Relaxed structures from a DFT study of a free-standing (001) film of 5 cation layers cut from non-polar orthorhombic (Pbcn) ZrO2; indexed on a 5.0 × 5.6 × 5.2 Å cell, bare

They can include metastable forms, forms that only their symmetry keeps from distorting, and reference structures, such as a clean host or a free molecule. Many lattices were held, and may come from another functional. Learned potentials proposed many of the starting structures, and made any amorphous part.

A film (20 O and 10 Zr atoms), relaxed in r2SCAN+rVV10:
30
Lattice="5.0287 0 0 0 5.615 0 0 0 25.9" pbc="T T F"
O 3.974 0.381 6.975
O 3.567 3.189 6.975
Zr 4.666 1.96 8.015
Zr 2.876 4.767 8.015
O 1.27 0.393 8.794
O 1.243 3.201 8.794
O 3.758 0.761 9.492
O 3.785 3.568 9.492
Zr 2.287 2.041 10.288
Zr 0.227 4.848 10.288
O 1.026 0.899 11.366
O 1.49 3.706 11.366
O 3.527 2.24 11.986
O 4.016 5.048 11.985
Zr 4.884 1.147 13.046
Zr 2.661 3.954 13.046
O 1.389 2.271 13.887
O 1.126 5.078 13.886
O 3.682 0.103 14.527
O 3.864 2.911 14.526
Zr 2.494 1.506 15.476
Zr 0.024 4.313 15.475
O 0.922 0.53 16.308
O 1.597 3.339 16.308
O 3.466 1.733 17.323
O 4.08 4.541 17.322
Zr 0.144 0.655 18.123
Zr 2.375 3.464 18.123
O 1.025 2.22 18.921
O 1.493 5.027 18.925

A film (20 O and 10 Zr atoms), relaxed in r2SCAN+rVV10:
30
Lattice="5.0287 0 0 0 5.615 0 0 0 26.2" pbc="T T F"
O 3.795 2.455 7.012
O 3.733 5.264 7.016
Zr 4.828 1.05 7.901
Zr 2.703 3.856 7.9
O 1.425 2.224 8.701
O 1.075 5.03 8.697
O 3.934 0.703 9.649
O 3.6 3.51 9.647
Zr 2.445 1.826 10.477
Zr 0.06 4.633 10.477
O 1.159 0.587 11.437
O 1.347 3.395 11.437
O 3.624 2.282 12.168
O 3.91 5.09 12.167
Zr 5.026 1.131 13.099
Zr 2.51 3.938 13.1
O 1.396 2.282 14.033
O 1.109 5.09 14.032
O 3.864 0.591 14.763
O 3.672 3.399 14.763
Zr 2.577 1.829 15.724
Zr 4.959 4.637 15.723
O 1.088 0.704 16.553
O 1.419 3.512 16.552
O 3.593 2.229 17.502
O 3.939 5.037 17.499
Zr 0.191 1.054 18.299
Zr 2.314 3.863 18.298
O 1.224 2.459 19.184
O 1.278 5.265 19.188
